Relaxed crystal structures

MgAl2S4 (I-42m), relaxed in PBE:
{"group": "I-42m", "cell": {"a": 5.207, "c": 11.533}, "sites": [["Mg", "2a", 0, 0, 0], ["Al", "4d", 0, 0.5, 0.25], ["S", "8i", 0.2384, 0.2384, 0.3674]]}

BeAl2S4 (I-42m), relaxed in PBE:
{"group": "I-42m", "cell": {"a": 5.197, "c": 10.127}, "sites": [["Be", "2a", 0, 0, 0], ["Al", "4d", 0, 0.5, 0.25], ["S", "8i", 0.2599, 0.2599, 0.3835]]}

Mg2SiS4 (I-4), relaxed in PBE:
{"group": "I-4", "cell": {"a": 5.375, "c": 11.035}, "sites": [["Si", "2a", 0, 0, 0], ["Mg", "2b", 0, 0, 0.5], ["Mg", "2c", 0, 0.5, 0.25], ["S", "8g", 0.2891, 0.2647, 0.3801]]}

Mg2SiS4 (I-42m), relaxed in PBE:
{"group": "I-42m", "cell": {"a": 5.952, "c": 9.45}, "sites": [["Mg", "4d", 0, 0.5, 0.25], ["Si", "2a", 0, 0, 0], ["S", "8i", 0.2195, 0.2195, 0.1147]]}

LiAlSiS4 (I-4), relaxed in PBE:
{"group": "I-4", "cell": {"a": 5.561, "c": 9.627}, "sites": [["Si", "2a", 0, 0, 0], ["Li", "2b", 0, 0, 0.5], ["Al", "2c", 0, 0.5, 0.25], ["S", "8g", 0.2719, 0.2793, 0.3724]]}

MgInAlS4 (I-4), relaxed in PBE:
{"group": "I-4", "cell": {"a": 5.534, "c": 11.065}, "sites": [["Al", "2a", 0, 0, 0], ["Mg", "2b", 0, 0, 0.5], ["In", "2c", 0, 0.5, 0.25], ["S", "8g", 0.2775, 0.253, 0.3781]]}

ZnAl2S4 (I-4), relaxed in PBE:
{"group": "I-4", "cell": {"a": 5.36, "c": 10.422}, "sites": [["Al", "2a", 0, 0, 0], ["Zn", "2b", 0, 0, 0.5], ["Al", "2c", 0, 0.5, 0.25], ["S", "8g", 0.257, 0.2572, 0.3707]]}

MgScAlS4 (I-4), relaxed in PBE:
{"group": "I-4", "cell": {"a": 5.486, "c": 11.347}, "sites": [["Al", "2a", 0, 0, 0], ["Sc", "2b", 0, 0, 0.5], ["Mg", "2c", 0, 0.5, 0.25], ["S", "8g", 0.2688, 0.2599, 0.3797]]}

MgInAlS4 (I-4), relaxed in PBE:
{"group": "I-4", "cell": {"a": 5.419, "c": 11.519}, "sites": [["Al", "2a", 0, 0, 0], ["In", "2b", 0, 0, 0.5], ["Mg", "2c", 0, 0.5, 0.25], ["S", "8g", 0.2778, 0.2584, 0.3759]]}
